Relaxed surfaces of Ti3W (P21/m)

Miller indices refer to the conventional cell with roughly a = 6.6 Å, b = 3.2 Å, c = 7.1 Å, beta = 115.7°. A slab's termination, or an adsorbate's site, needn't be the most stable one. Unless it was free, the lattice is the bulk crystal's, which may come from another functional.

A (001) slab with H2O added as an adsorbate (H2OTi24W8), relaxed in r2SCAN with the first 20 atoms held:
35
Lattice="6.3303 0 0 0 6.6518 0 0 0 25.9733" pbc="T T F"
Ti 2.374 0.862 6.322
Ti 5.539 0.862 6.322
Ti 2.374 4.065 6.269
Ti 5.539 4.065 6.269
W 0.791 2.509 7.721
W 3.956 2.509 7.721
Ti 0.791 5.75 7.842
Ti 3.956 5.75 7.842
Ti 2.374 0.943 9.317
Ti 5.539 0.943 9.317
W 2.374 4.075 9.26
W 5.539 4.075 9.26
Ti 0.791 5.704 10.79
Ti 3.956 5.704 10.79
Ti 0.791 2.726 10.961
Ti 3.956 2.726 10.961
Ti 2.374 0.819 12.512
Ti 5.539 0.819 12.512
Ti 2.374 4.493 12.684
Ti 5.539 4.493 12.684
Ti 3.951 2.607 14.142
Ti 0.799 2.6 14.154
W 0.794 6.113 14.209
W 3.959 6.113 14.217
Ti 5.565 4.443 15.628
Ti 2.358 4.454 15.645
W 5.545 1.036 15.739
W 2.374 1.029 15.75
Ti 0.793 2.677 17.129
Ti 3.959 2.671 17.146
Ti 3.987 6.131 17.167
Ti 0.793 6.161 17.295
H 1.787 5.066 19.259
O 1.203 5.842 19.421
H 1.791 6.56 19.703

A (001) slab with NH3 added as an adsorbate (H3NTi24W8), relaxed in r2SCAN with the first 20 atoms held:
36
Lattice="6.3303 0 0 0 6.6518 0 0 0 25.9733" pbc="T T F"
Ti 2.374 0.862 6.322
Ti 5.539 0.862 6.322
Ti 2.374 4.065 6.269
Ti 5.539 4.065 6.269
W 0.791 2.509 7.721
W 3.956 2.509 7.721
Ti 0.791 5.75 7.842
Ti 3.956 5.75 7.842
Ti 2.374 0.943 9.317
Ti 5.539 0.943 9.317
W 2.374 4.075 9.26
W 5.539 4.075 9.26
Ti 0.791 5.704 10.79
Ti 3.956 5.704 10.79
Ti 0.791 2.726 10.961
Ti 3.956 2.726 10.961
Ti 2.374 0.819 12.512
Ti 5.539 0.819 12.512
Ti 2.374 4.493 12.684
Ti 5.539 4.493 12.684
Ti 3.957 2.607 14.14
Ti 0.791 2.599 14.154
W 0.791 6.115 14.209
W 3.957 6.114 14.217
Ti 5.562 4.449 15.633
Ti 2.352 4.45 15.633
W 2.37 1.032 15.745
W 5.544 1.032 15.745
Ti 0.792 2.689 17.125
Ti 3.956 2.665 17.148
Ti 3.957 6.129 17.17
Ti 0.792 6.157 17.314
N 0.819 6.066 19.562
H 1.562 0.005 19.924
H 0.988 5.113 19.868
H 6.27 6.383 19.958

A (001) slab with NH3 added as an adsorbate (H3NTi24W8), relaxed in r2SCAN with the first 20 atoms held:
36
Lattice="6.3303 0 0 0 6.6518 0 0 0 25.9733" pbc="T T F"
Ti 2.374 0.862 6.322
Ti 5.539 0.862 6.322
Ti 2.374 4.065 6.269
Ti 5.539 4.065 6.269
W 0.791 2.509 7.721
W 3.956 2.509 7.721
Ti 0.791 5.75 7.842
Ti 3.956 5.75 7.842
Ti 2.374 0.943 9.317
Ti 5.539 0.943 9.317
W 2.374 4.075 9.26
W 5.539 4.075 9.26
Ti 0.791 5.704 10.79
Ti 3.956 5.704 10.79
Ti 0.791 2.726 10.961
Ti 3.956 2.726 10.961
Ti 2.374 0.819 12.512
Ti 5.539 0.819 12.512
Ti 2.374 4.493 12.684
Ti 5.539 4.493 12.684
Ti 0.804 2.603 14.144
Ti 3.944 2.603 14.144
W 0.796 6.112 14.217
W 3.952 6.112 14.217
Ti 5.539 4.434 15.613
Ti 2.374 4.456 15.648
W 5.539 1.037 15.728
W 2.374 1.01 15.753
Ti 0.793 2.667 17.129
Ti 3.954 2.667 17.129
Ti 0.716 6.147 17.261
Ti 4.032 6.147 17.261
N 5.539 6.12 19.351
H 0.015 6.629 19.721
H 4.733 6.629 19.721
H 5.539 5.191 19.761
